Relaxed surfaces of Pt5Co2Cu2 (P-3m1)

Miller indices refer to the conventional cell with roughly a = 2.7 Å, c = 19.4 Å. A slab's termination, or an adsorbate's site, needn't be the most stable one. Unless it was free, the lattice is the bulk crystal's, which may come from another functional.

A (0001) slab (4 Co, 4 Cu and 10 Pt atoms), relaxed in r2SCAN:
18
Lattice="2.7082 0 0 -1.3541 2.3453 0 0 0 50.6965" pbc="T T F"
Pt 1.354 0.782 7.113
Cu 0 0 9.21
Pt 0 1.564 11.369
Co 1.354 0.782 13.474
Pt 0 0 15.611
Co 0 1.564 17.751
Pt 1.354 0.782 19.859
Cu 0 0 22.023
Pt 0 1.564 24.128
Pt 1.354 0.782 26.569
Cu 0 0 28.673
Pt 0 1.564 30.837
Co 1.354 0.782 32.945
Pt 0 0 35.085
Co 0 1.564 37.222
Pt 1.354 0.782 39.328
Cu 0 0 41.487
Pt 0 1.564 43.584

A (0001) slab with H added as an adsorbate (16 Co, 16 Cu, 1 H and 40 Pt atoms, net moment 0.3 μB), relaxed in r2SCAN with the first 64 atoms held:
73
Lattice="5.4163 0 0 -2.7082 4.6907 0 0 0 50.6965" pbc="T T F"
Pt 1.354 0.782 5.863
Pt 4.062 0.782 5.863
Pt 0 3.127 5.863
Pt 2.708 3.127 5.863
Cu 0 0 7.96
Cu 2.708 0 7.96
Cu -1.354 2.345 7.96
Cu 1.354 2.345 7.96
Pt 0 1.564 10.119
Pt 2.708 1.564 10.119
Pt -1.354 3.909 10.119
Pt 1.354 3.909 10.119
Co 1.354 0.782 12.224
Co 4.062 0.782 12.224
Co 0 3.127 12.224
Co 2.708 3.127 12.224
Pt 0 0 14.361
Pt 2.708 0 14.361
Pt -1.354 2.345 14.361
Pt 1.354 2.345 14.361
Co 0 1.564 16.501
Co 2.708 1.564 16.501
Co -1.354 3.909 16.501
Co 1.354 3.909 16.501
Pt 1.354 0.782 18.609
Pt 4.062 0.782 18.609
Pt 0 3.127 18.609
Pt 2.708 3.127 18.609
Cu 0 0 20.773
Cu 2.708 0 20.773
Cu -1.354 2.345 20.773
Cu 1.354 2.345 20.773
Pt 0 1.564 22.878
Pt 2.708 1.564 22.878
Pt -1.354 3.909 22.878
Pt 1.354 3.909 22.878
Pt 1.354 0.782 25.319
Pt 4.062 0.782 25.319
Pt 0 3.127 25.319
Pt 2.708 3.127 25.319
Cu 0 0 27.423
Cu 2.708 0 27.423
Cu -1.354 2.345 27.423
Cu 1.354 2.345 27.423
Pt 0 1.564 29.587
Pt 2.708 1.564 29.587
Pt -1.354 3.909 29.587
Pt 1.354 3.909 29.587
Co 1.354 0.782 31.695
Co 4.062 0.782 31.695
Co 0 3.127 31.695
Co 2.708 3.127 31.695
Pt 0 0 33.835
Pt 2.708 0 33.835
Pt -1.354 2.345 33.835
Pt 1.354 2.345 33.835
Co 0 1.564 35.972
Co 2.708 1.564 35.972
Co -1.354 3.909 35.972
Co 1.354 3.909 35.972
Pt 1.354 0.782 38.078
Pt 4.062 0.782 38.078
Pt 0 3.127 38.078
Pt 2.708 3.127 38.078
Cu 0.006 0.004 40.239
Cu 2.702 0.004 40.239
Cu -1.354 2.345 40.234
Cu 1.354 2.338 40.239
Pt 1.354 3.909 42.335
Pt -0.028 1.58 42.377
Pt 2.736 1.58 42.377
Pt -1.354 3.877 42.377
H 1.354 0.782 43.278

A (0001) slab with H added as an adsorbate (16 Co, 16 Cu, 1 H and 40 Pt atoms, net moment 0.3 μB), relaxed in r2SCAN with the first 64 atoms held:
73
Lattice="5.4163 0 0 -2.7082 4.6907 0 0 0 50.6965" pbc="T T F"
Pt 1.354 0.782 5.863
Pt 4.062 0.782 5.863
Pt 0 3.127 5.863
Pt 2.708 3.127 5.863
Cu 0 0 7.96
Cu 2.708 0 7.96
Cu -1.354 2.345 7.96
Cu 1.354 2.345 7.96
Pt 0 1.564 10.119
Pt 2.708 1.564 10.119
Pt -1.354 3.909 10.119
Pt 1.354 3.909 10.119
Co 1.354 0.782 12.224
Co 4.062 0.782 12.224
Co 0 3.127 12.224
Co 2.708 3.127 12.224
Pt 0 0 14.361
Pt 2.708 0 14.361
Pt -1.354 2.345 14.361
Pt 1.354 2.345 14.361
Co 0 1.564 16.501
Co 2.708 1.564 16.501
Co -1.354 3.909 16.501
Co 1.354 3.909 16.501
Pt 1.354 0.782 18.609
Pt 4.062 0.782 18.609
Pt 0 3.127 18.609
Pt 2.708 3.127 18.609
Cu 0 0 20.773
Cu 2.708 0 20.773
Cu -1.354 2.345 20.773
Cu 1.354 2.345 20.773
Pt 0 1.564 22.878
Pt 2.708 1.564 22.878
Pt -1.354 3.909 22.878
Pt 1.354 3.909 22.878
Pt 1.354 0.782 25.319
Pt 4.062 0.782 25.319
Pt 0 3.127 25.319
Pt 2.708 3.127 25.319
Cu 0 0 27.423
Cu 2.708 0 27.423
Cu -1.354 2.345 27.423
Cu 1.354 2.345 27.423
Pt 0 1.564 29.587
Pt 2.708 1.564 29.587
Pt -1.354 3.909 29.587
Pt 1.354 3.909 29.587
Co 1.354 0.782 31.695
Co 4.062 0.782 31.695
Co 0 3.127 31.695
Co 2.708 3.127 31.695
Pt 0 0 33.835
Pt 2.708 0 33.835
Pt -1.354 2.345 33.835
Pt 1.354 2.345 33.835
Co 0 1.564 35.972
Co 2.708 1.564 35.972
Co -1.354 3.909 35.972
Co 1.354 3.909 35.972
Pt 1.354 0.782 38.078
Pt 4.062 0.782 38.078
Pt 0 3.127 38.078
Pt 2.708 3.127 38.078
Cu 0 0 40.249
Cu -1.349 2.348 40.233
Cu 1.349 2.348 40.233
Cu 0 4.685 40.233
Pt 2.708 1.564 42.326
Pt 0 1.593 42.384
Pt -1.328 3.894 42.384
Pt 1.328 3.894 42.384
H 0 0 43.288

A (0001) slab with O2H added as an adsorbate (16 Co, 16 Cu, 1 H, 2 O and 40 Pt atoms, net moment 0.1 μB), relaxed in r2SCAN with the first 64 atoms held:
75
Lattice="5.4163 0 0 -2.7082 4.6907 0 0 0 50.6965" pbc="T T F"
Pt 1.354 0.782 5.863
Pt 4.062 0.782 5.863
Pt 0 3.127 5.863
Pt 2.708 3.127 5.863
Cu 0 0 7.96
Cu 2.708 0 7.96
Cu -1.354 2.345 7.96
Cu 1.354 2.345 7.96
Pt 0 1.564 10.119
Pt 2.708 1.564 10.119
Pt -1.354 3.909 10.119
Pt 1.354 3.909 10.119
Co 1.354 0.782 12.224
Co 4.062 0.782 12.224
Co 0 3.127 12.224
Co 2.708 3.127 12.224
Pt 0 0 14.361
Pt 2.708 0 14.361
Pt -1.354 2.345 14.361
Pt 1.354 2.345 14.361
Co 0 1.564 16.501
Co 2.708 1.564 16.501
Co -1.354 3.909 16.501
Co 1.354 3.909 16.501
Pt 1.354 0.782 18.609
Pt 4.062 0.782 18.609
Pt 0 3.127 18.609
Pt 2.708 3.127 18.609
Cu 0 0 20.773
Cu 2.708 0 20.773
Cu -1.354 2.345 20.773
Cu 1.354 2.345 20.773
Pt 0 1.564 22.878
Pt 2.708 1.564 22.878
Pt -1.354 3.909 22.878
Pt 1.354 3.909 22.878
Pt 1.354 0.782 25.319
Pt 4.062 0.782 25.319
Pt 0 3.127 25.319
Pt 2.708 3.127 25.319
Cu 0 0 27.423
Cu 2.708 0 27.423
Cu -1.354 2.345 27.423
Cu 1.354 2.345 27.423
Pt 0 1.564 29.587
Pt 2.708 1.564 29.587
Pt -1.354 3.909 29.587
Pt 1.354 3.909 29.587
Co 1.354 0.782 31.695
Co 4.062 0.782 31.695
Co 0 3.127 31.695
Co 2.708 3.127 31.695
Pt 0 0 33.835
Pt 2.708 0 33.835
Pt -1.354 2.345 33.835
Pt 1.354 2.345 33.835
Co 0 1.564 35.972
Co 2.708 1.564 35.972
Co -1.354 3.909 35.972
Co 1.354 3.909 35.972
Pt 1.354 0.782 38.078
Pt 4.062 0.782 38.078
Pt 0 3.127 38.078
Pt 2.708 3.127 38.078
Cu 1.345 2.342 40.225
Cu -1.347 2.382 40.244
Cu -2.679 4.674 40.232
Cu -0.035 4.675 40.238
Pt -0.004 1.564 42.331
Pt 2.705 1.571 42.315
Pt 1.345 3.913 42.314
Pt -1.36 3.919 42.419
O -1.35 3.996 44.459
O 0.603 0.388 44.948
H 2.429 4.688 45.08
